Relaxed structures: Fd-3m NdMg2(110) on Fm-3m Cu(110)

1 cell of NdMg2(110) on 6 of Cu(110), with [1-10] along [1-1-1]; the film is strained by +1.0% and +1.0% in the plane and −0.8% along its normal. The learned potential PET-MAD placed the film on the substrate, for up to three pairs of terminations. DFT then relaxed up to 6 Å on each side of the interface, with the rest of the substrate held and the rest of the film rigid, and the same atoms of each slab alone.

The interface (60 Cu, 16 Mg and 8 Nd atoms), relaxed in r2SCAN+rVV10:
84
Lattice="5.0479 3.5694 0 -5.0479 7.1388 0 0 0 38.4" pbc="T T F"
Cu -1.258 1.783 7.518
Cu 1.266 1.783 7.518
Cu -3.782 5.352 7.518
Cu -1.258 5.352 7.518
Cu 1.266 5.352 7.518
Cu -1.258 8.921 7.518
Cu -2.52 3.568 8.653
Cu 0.004 3.568 8.653
Cu 2.528 3.568 8.653
Cu -5.044 7.137 8.653
Cu -2.52 7.137 8.653
Cu 0.004 7.137 8.653
Cu -1.257 1.785 9.95
Cu 1.267 1.785 9.95
Cu -3.781 5.354 9.95
Cu -1.257 5.354 9.95
Cu 1.267 5.354 9.95
Cu -1.257 8.924 9.95
Cu 0.001 0 11.185
Cu -2.523 3.569 11.185
Cu 0.001 3.569 11.185
Cu 2.525 3.569 11.185
Cu -2.523 7.139 11.185
Cu 0.001 7.139 11.185
Cu -1.262 1.785 12.424
Cu 1.262 1.785 12.424
Cu -3.786 5.354 12.424
Cu -1.262 5.354 12.424
Cu 1.262 5.354 12.424
Cu -1.262 8.924 12.424
Cu 0 0.011 13.688
Cu -0.004 3.567 13.697
Cu 2.53 3.573 13.694
Cu -2.524 7.146 13.66
Cu 0.004 7.133 13.66
Cu 2.527 7.13 13.687
Cu 1.253 1.798 14.935
Cu 1.277 5.342 14.935
Cu -3.782 5.357 14.909
Cu -1.263 5.359 14.927
Cu -1.253 8.922 14.926
Cu -1.259 1.785 14.987
Cu -2.55 7.15 16.121
Cu 0.04 7.134 16.12
Cu 2.536 3.547 16.208
Cu -2.493 3.578 16.195
Cu -0.002 3.592 16.213
Cu 5.027 3.565 16.2
Cu -3.776 5.36 17.399
Cu -1.217 5.469 17.418
Cu -1.284 8.814 17.42
Cu 1.191 1.79 17.457
Cu 1.352 5.35 17.454
Cu -1.252 1.787 17.612
Cu -2.632 7.145 18.587
Cu 0.141 7.137 18.584
Cu 2.545 3.388 18.713
Cu -2.389 3.749 18.659
Cu 0.002 3.762 18.729
Cu -0.111 10.533 18.673
Mg -3.757 5.356 20.294
Nd 0.763 1.734 20.521
Nd 1.831 5.412 20.518
Mg -1.234 7.144 20.687
Mg 3.826 2.794 21.71
Mg -1.228 4.355 21.703
Mg -1.22 1.794 23.449
Nd -3.128 7.114 23.438
Nd 0.687 7.181 23.432
Mg 1.304 3.578 23.455
Mg -1.214 4.475 24.873
Mg -1.22 9.823 24.876
Mg -3.74 5.362 26.419
Nd 1.924 5.378 26.448
Mg -1.216 7.149 26.417
Nd 0.687 1.785 26.451
Mg -1.228 4.485 27.948
Mg -1.207 9.811 27.95
Mg -1.226 1.794 29.502
Mg 1.303 3.574 29.501
Nd -3.116 7.138 29.457
Nd 0.671 7.16 29.463
Mg -1.309 4.594 30.95
Mg -1.138 9.702 30.952

The strained slab of Fd-3m NdMg2(110) alone (16 Mg and 8 Nd atoms), relaxed in r2SCAN+rVV10:
24
Lattice="5.0479 3.5694 0 -5.0479 7.1388 0 0 0 24" pbc="T T F"
Mg -3.727 5.379 6.791
Mg -1.203 7.163 6.792
Nd 0.747 1.73 6.949
Nd 1.895 5.456 6.947
Mg 3.806 2.756 8.098
Mg -1.165 4.432 8.098
Mg -1.203 1.81 9.744
Mg 1.321 3.595 9.744
Nd -3.087 7.15 9.672
Nd 0.68 7.18 9.673
Mg -1.208 4.496 11.198
Mg -1.196 9.834 11.199
Mg -3.724 5.378 12.724
Mg -1.2 7.165 12.722
Nd 0.703 1.801 12.756
Nd 1.94 5.394 12.753
Mg -1.213 4.5 14.253
Mg -1.191 9.827 14.256
Mg -1.21 1.809 15.807
Mg 1.319 3.59 15.807
Nd -3.101 7.154 15.762
Nd 0.687 7.176 15.768
Mg -1.294 4.61 17.255
Mg -1.123 9.718 17.258

The interface (60 Cu, 16 Mg and 8 Nd atoms), relaxed in r2SCAN+rVV10:
84
Lattice="5.0479 3.5694 0 -5.0479 7.1388 0 0 0 38.4" pbc="T T F"
Cu -1.258 1.783 7.261
Cu 1.266 1.783 7.261
Cu -3.782 5.352 7.261
Cu -1.258 5.352 7.261
Cu 1.266 5.352 7.261
Cu -1.258 8.921 7.261
Cu -2.52 3.568 8.397
Cu 0.004 3.568 8.397
Cu 2.528 3.568 8.397
Cu -5.044 7.137 8.397
Cu -2.52 7.137 8.397
Cu 0.004 7.137 8.397
Cu -1.257 1.785 9.694
Cu 1.267 1.785 9.694
Cu -3.781 5.354 9.694
Cu -1.257 5.354 9.694
Cu 1.267 5.354 9.694
Cu -1.257 8.924 9.694
Cu 0.001 0 10.929
Cu -2.523 3.569 10.929
Cu 0.001 3.569 10.929
Cu 2.525 3.569 10.929
Cu -2.523 7.139 10.929
Cu 0.001 7.139 10.929
Cu -1.262 1.785 12.167
Cu 1.262 1.785 12.167
Cu -3.786 5.354 12.167
Cu -1.262 5.354 12.167
Cu 1.262 5.354 12.167
Cu -1.262 8.924 12.167
Cu 0.011 0.012 13.411
Cu -0.004 3.564 13.445
Cu 2.526 3.568 13.43
Cu 0.006 7.129 13.42
Cu 2.524 7.126 13.412
Cu -2.511 7.151 13.425
Cu -3.766 5.37 14.642
Cu 1.277 1.795 14.691
Cu -1.257 5.349 14.704
Cu 1.254 5.317 14.707
Cu 3.788 5.337 14.684
Cu -1.236 8.948 14.679
Cu 0.033 7.143 15.886
Cu 2.529 7.112 15.86
Cu -5.017 7.155 15.902
Cu -2.461 7.183 15.924
Cu -0.016 3.542 15.987
Cu 2.515 3.558 15.96
Cu -3.702 5.43 17.073
Cu 1.278 1.754 17.224
Cu 3.802 5.255 17.223
Cu -1.222 9.001 17.211
Cu 1.268 5.304 17.294
Cu -1.207 5.369 17.272
Cu -2.414 3.507 18.243
Cu 0.088 7.257 18.277
Cu 0.046 3.44 18.533
Cu 2.473 3.502 18.536
Cu -5.016 7.144 18.465
Cu -2.397 7.25 18.457
Mg -3.437 5.189 19.603
Mg -1.198 9.111 20.262
Nd -0.374 5.63 20.47
Nd 3.307 5.558 20.477
Mg -3.767 7.702 20.704
Mg 1.405 3.084 22.025
Mg 1.286 8.357 22.289
Mg -1.144 3.905 23.616
Mg 1.371 5.669 23.631
Nd -1.855 7.499 23.592
Nd 4.525 3.91 23.667
Mg 1.363 3.019 25.149
Mg 1.367 8.375 25.152
Nd 3.267 5.679 26.706
Mg -3.679 7.462 26.678
Mg -1.145 9.254 26.68
Nd -0.564 5.741 26.791
Mg 1.406 2.963 28.191
Mg 1.357 8.373 28.318
Nd -1.764 7.43 29.625
Mg -1.109 3.834 29.724
Nd 4.528 3.897 29.697
Mg 1.404 5.618 29.725
Mg 1.496 2.826 31.165

The strained slab of Fd-3m NdMg2(110) alone (16 Mg and 8 Nd atoms), relaxed in r2SCAN+rVV10:
24
Lattice="5.0479 3.5694 0 -5.0479 7.1388 0 0 0 25.6" pbc="T T F"
Mg 1.517 8.187 6.848
Mg -3.629 7.43 8.235
Mg -1.1 9.218 8.235
Nd -0.51 5.698 8.345
Nd 3.322 5.635 8.497
Mg 1.413 2.982 9.691
Mg 1.434 8.307 9.807
Nd 4.57 3.874 11.246
Nd -1.718 7.416 11.213
Mg -1.09 3.881 11.313
Mg 1.402 5.643 11.313
Mg 1.414 2.984 12.784
Mg 1.418 8.34 12.787
Nd 3.318 5.644 14.341
Mg -3.628 7.427 14.313
Mg -1.094 9.219 14.316
Nd -0.513 5.706 14.426
Mg 1.457 2.929 15.826
Mg 1.408 8.338 15.953
Nd 4.579 3.862 17.332
Nd -1.713 7.395 17.26
Mg -1.058 3.8 17.359
Mg 1.455 5.583 17.36
Mg 1.547 2.791 18.8

The interface (60 Cu, 16 Mg and 8 Nd atoms), relaxed in r2SCAN+rVV10:
84
Lattice="5.0479 3.5694 0 -5.0479 7.1388 0 0 0 35.84" pbc="T T F"
Cu -1.258 1.783 6.593
Cu 1.266 1.783 6.593
Cu -3.782 5.352 6.593
Cu -1.258 5.352 6.593
Cu 1.266 5.352 6.593
Cu -1.258 8.921 6.593
Cu -2.52 3.568 7.728
Cu 0.004 3.568 7.728
Cu 2.528 3.568 7.728
Cu -5.044 7.137 7.728
Cu -2.52 7.137 7.728
Cu 0.004 7.137 7.728
Cu -1.257 1.785 9.025
Cu 1.267 1.785 9.025
Cu -3.781 5.354 9.025
Cu -1.257 5.354 9.025
Cu 1.267 5.354 9.025
Cu -1.257 8.924 9.025
Cu 0.001 0 10.26
Cu -2.523 3.569 10.26
Cu 0.001 3.569 10.26
Cu 2.525 3.569 10.26
Cu -2.523 7.139 10.26
Cu 0.001 7.139 10.26
Cu -1.262 1.785 11.499
Cu 1.262 1.785 11.499
Cu -3.786 5.354 11.499
Cu -1.262 5.354 11.499
Cu 1.262 5.354 11.499
Cu -1.262 8.924 11.499
Cu 2.526 3.571 12.748
Cu 5.04 3.569 12.746
Cu -2.525 3.575 12.765
Cu -0.002 3.576 12.753
Cu -2.529 7.131 12.752
Cu -0.003 7.133 12.762
Cu -1.271 1.801 14.023
Cu 1.255 1.785 13.998
Cu -1.268 5.356 14.041
Cu 1.264 5.359 14.007
Cu -1.265 8.906 14.016
Cu 1.25 8.918 14.006
Cu -0.011 3.577 15.25
Cu 2.523 3.554 15.224
Cu 5.029 3.58 15.219
Cu -2.532 7.135 15.248
Cu -2.531 3.597 15.297
Cu -0.003 7.113 15.291
Cu 1.237 1.78 16.506
Cu 1.25 5.362 16.492
Cu -1.194 8.868 16.541
Cu 1.257 8.92 16.494
Cu -1.273 5.367 16.63
Cu 3.696 5.401 16.563
Cu -0.087 0.127 17.656
Cu 2.573 3.4 17.662
Cu -0.028 3.53 17.713
Cu -2.516 7.21 17.72
Cu -2.531 3.63 17.935
Cu -0.001 7.091 17.937
Mg 1.495 5.007 19.033
Mg -3.989 5.709 19.042
Mg -1.249 5.354 19.791
Nd -0.514 1.825 20.004
Nd -1.962 8.886 20.033
Mg 1.273 7.139 20.672
Mg 1.235 4.433 21.848
Mg -3.726 6.277 21.852
Mg 1.277 1.786 23.293
Mg 3.801 3.57 23.307
Nd -1.847 3.601 23.373
Nd -0.644 7.105 23.381
Mg 1.281 4.463 24.846
Mg -3.771 6.245 24.843
Mg -1.248 5.353 26.338
Mg 1.277 7.139 26.337
Nd -0.664 1.847 26.459
Nd -1.839 8.862 26.455
Mg 1.237 4.516 27.967
Mg -3.729 6.191 27.969
Nd -1.835 3.506 29.201
Nd -0.661 7.199 29.202
Mg 1.268 1.786 29.3
Mg 3.8 3.563 29.302

The strained slab of Fd-3m NdMg2(110) alone (16 Mg and 8 Nd atoms), relaxed in r2SCAN+rVV10:
24
Lattice="5.0479 3.5694 0 -5.0479 7.1388 0 0 0 24" pbc="T T F"
Mg 1.431 4.241 6.799
Mg -3.935 6.471 6.799
Mg -1.25 5.356 8.15
Mg 1.274 7.14 8.15
Nd -0.637 1.812 8.442
Nd -1.864 8.899 8.441
Mg 1.264 4.479 9.777
Mg -3.761 6.231 9.777
Nd -1.915 3.624 11.232
Nd -0.578 7.086 11.237
Mg 1.276 1.785 11.355
Mg 3.802 3.569 11.354
Mg 1.284 4.462 12.804
Mg -3.768 6.244 12.801
Mg -1.245 5.352 14.296
Mg 1.28 7.138 14.295
Nd -0.661 1.846 14.417
Nd -1.836 8.861 14.413
Mg 1.24 4.515 15.925
Mg -3.726 6.189 15.927
Nd -1.832 3.505 17.159
Nd -0.658 7.198 17.16
Mg 1.271 1.786 17.258
Mg 3.804 3.562 17.26
